Relaxed crystal structures

Be26GeS27 (F-43m), relaxed in r2SCAN:
{"group": "F-43m", "cell": {"a": 14.759}, "sites": [["Ge", "4a", 0, 0, 0], ["Be", "48h", 0.1692, 0.1692, 0.0004], ["Be", "24f", 0.3333, 0, 0], ["Be", "16e", 0.3335, 0.3335, 0.3335], ["Be", "16e", 0.6666, 0.6666, 0.6666], ["S", "16e", 0.0963, 0.0963, 0.0963], ["S", "16e", 0.4167, 0.4167, 0.4167], ["S", "4d", 0.75, 0.75, 0.75], ["S", "24g", 0.0832, 0.25, 0.25], ["S", "48h", 0.0833, 0.0833, 0.7501]]}

Be26PdS27 (F-43m), relaxed in r2SCAN:
{"group": "F-43m", "cell": {"a": 14.698}, "sites": [["Be", "16e", 0.3334, 0.3334, 0.3334], ["Be", "16e", 0.6665, 0.6665, 0.6665], ["Be", "24f", 0.3333, 0, 0], ["Be", "48h", 0.168, 0.168, 0.0001], ["Pd", "4a", 0, 0, 0], ["S", "4c", 0.25, 0.25, 0.25], ["S", "16e", 0.5833, 0.5833, 0.5833], ["S", "16e", 0.9083, 0.9083, 0.9083], ["S", "24g", 0.5836, 0.25, 0.25], ["S", "48h", 0.0833, 0.0833, 0.25]]}

Be19SiS19 (P3), relaxed in r2SCAN:
{"group": "P3", "cell": {"a": 12.488, "c": 8.482}, "sites": [["Si", "1a", 0, 0, -0.001], ["Si", "1b", "1/3", "2/3", 0.5849], ["Be", "3d", 0.0742, 0.3158, 0.0083], ["Be", "3d", 0.1543, 0.6161, 0.0001], ["Be", "3d", 0.3173, 0.2331, 0.0041], ["Be", "3d", 0.5409, 0.1544, 0.0003], ["Be", "1b", "1/3", "2/3", 0.3351], ["Be", "3d", 0.4133, 0.973, 0.3368], ["Be", "3d", 0.4896, 0.2826, 0.3337], ["Be", "3d", 0.6368, 0.8956, 0.3363], ["Be", "3d", 0.8642, 0.8101, 0.3349], ["Be", "1c", "2/3", "1/3", 0.6652], ["Be", "3d", 0.741, 0.6362, 0.6641], ["Be", "3d", 0.8205, 0.9507, 0.6526], ["Be", "3d", 0.9755, 0.5639, 0.6641], ["Be", "3d", 0.2045, 0.4879, 0.6676], ["S", "1a", 0, 0, 0.2529], ["S", "3d", 0.0768, 0.3087, 0.2535], ["S", "3d", 0.1521, 0.6152, 0.2458], ["S", "3d", 0.3089, 0.2316, 0.2505], ["S", "3d", 0.5388, 0.1539, 0.2493], ["S", "3d", 0.4111, 0.978, 0.5843], ["S", "3d", 0.488, 0.2835, 0.5825], ["S", "3d", 0.6446, 0.8998, 0.5847], ["S", "3d", 0.8705, 0.8205, 0.5819], ["S", "1c", "2/3", "1/3", 0.9156], ["S", "3d", 0.7426, 0.6394, 0.9165], ["S", "3d", 0.8183, 0.9481, 0.9157], ["S", "3d", 0.9739, 0.5647, 0.9145], ["S", "3d", 0.2027, 0.4841, 0.9203]]}

Be27PoS26 (F-43m), relaxed in r2SCAN:
{"group": "F-43m", "cell": {"a": 14.743}, "sites": [["Po", "4a", 0, 0, 0], ["S", "48h", 0.169, 0.169, 0.0001], ["S", "24f", 0.3335, 0, 0], ["S", "16e", 0.3333, 0.3333, 0.3333], ["S", "16e", 0.6666, 0.6666, 0.6666], ["Be", "16e", 0.0931, 0.0931, 0.0931], ["Be", "16e", 0.4165, 0.4165, 0.4165], ["Be", "4d", 0.75, 0.75, 0.75], ["Be", "24g", 0.0831, 0.25, 0.25], ["Be", "48h", 0.0831, 0.0831, 0.7495]]}

Be20PoS19 (I-4), relaxed in r2SCAN:
{"group": "I-4", "cell": {"a": 11.012, "c": 9.85}, "sites": [["Po", "2a", 0, 0, 0], ["S", "2b", 0, 0, 0.5], ["S", "2c", 0, 0.5, 0.25], ["S", "2d", 0, 0.5, 0.75], ["S", "8g", 0.3051, 0.0985, 0.0006], ["S", "8g", 0.3974, 0.7996, -0.0009], ["S", "8g", 0.2037, 0.8991, 0.2553], ["S", "8g", 0.1024, 0.2034, 0.2559], ["Be", "8g", 0.1685, 0.0559, 0.1415], ["Be", "8g", 0.4529, 0.1487, 0.122], ["Be", "8g", 0.753, 0.2492, 0.1218], ["Be", "8g", 0.0516, 0.3502, 0.1262], ["Be", "8g", 0.3504, 0.4496, 0.1238]]}

Be27TeS26 (F-43m), relaxed in r2SCAN:
{"group": "F-43m", "cell": {"a": 14.719}, "sites": [["Te", "4a", 0, 0, 0], ["S", "48h", 0.1686, 0.1686, 0.0001], ["S", "24f", 0.3335, 0, 0], ["S", "16e", 0.3333, 0.3333, 0.3333], ["S", "16e", 0.6666, 0.6666, 0.6666], ["Be", "16e", 0.0913, 0.0913, 0.0913], ["Be", "16e", 0.4165, 0.4165, 0.4165], ["Be", "4d", 0.75, 0.75, 0.75], ["Be", "24g", 0.0832, 0.25, 0.25], ["Be", "48h", 0.0832, 0.0832, 0.7496]]}

Be27PoS26 (P3m1), relaxed in r2SCAN:
{"group": "P3m1", "cell": {"a": 10.421, "c": 8.506}, "sites": [["Po", "1a", 0, 0, 0.0003], ["S", "1b", "1/3", "2/3", 0.0019], ["S", "1c", "2/3", "1/3", -0.0042], ["S", "6e", 0.3381, 0.0001, -0.0007], ["S", "3d", 0.1132, 0.8868, 0.3402], ["S", "3d", 0.4444, 0.5556, 0.3338], ["S", "3d", 0.7771, 0.2229, 0.3292], ["S", "3d", 0.2231, 0.7769, 0.6689], ["S", "3d", 0.5558, 0.4442, 0.664], ["S", "3d", 0.8863, 0.1137, 0.6608], ["Be", "1a", 0, 0, 0.282], ["Be", "1b", "1/3", "2/3", 0.251], ["Be", "1c", "2/3", "1/3", 0.2442], ["Be", "6e", 0.3342, 0.0005, 0.25], ["Be", "3d", 0.113, 0.887, 0.587], ["Be", "3d", 0.4446, 0.5554, 0.5835], ["Be", "3d", 0.7767, 0.2233, 0.5776], ["Be", "3d", 0.2228, 0.7772, 0.9169], ["Be", "3d", 0.5553, 0.4447, 0.9148], ["Be", "3d", 0.8754, 0.1246, 0.9059]]}

Be27PoS26 (R3m), relaxed in r2SCAN:
{"group": "R3m", "cell": {"a": 10.456, "c": 25.453}, "sites": [["Po", "3a", 0, 0, 0.0178], ["S", "3a", 0, 0, 0.3334], ["S", "3a", 0, 0, 0.6667], ["S", "18c", 0.3379, 0.0003, 0.0002], ["S", "9b", 0.8829, 0.1171, 0.1131], ["S", "9b", 0.5554, 0.4446, 0.1108], ["S", "9b", 0.222, 0.778, 0.1109], ["S", "9b", 0.1088, 0.8912, 0.8895], ["S", "9b", 0.4445, 0.5555, 0.8889], ["S", "9b", 0.7772, 0.2228, 0.8888], ["Be", "3a", 0, 0, 0.9226], ["Be", "3a", 0, 0, 0.4172], ["Be", "3a", 0, 0, 0.7506], ["Be", "18c", 0.3334, 0.0032, 0.0851], ["Be", "9b", 0.8951, 0.1049, 0.191], ["Be", "9b", 0.5516, 0.4484, 0.1921], ["Be", "9b", 0.2219, 0.7781, 0.1934], ["Be", "9b", 0.1208, 0.8792, 0.9735], ["Be", "9b", 0.4444, 0.5556, 0.9728], ["Be", "9b", 0.7777, 0.2223, 0.9724]]}
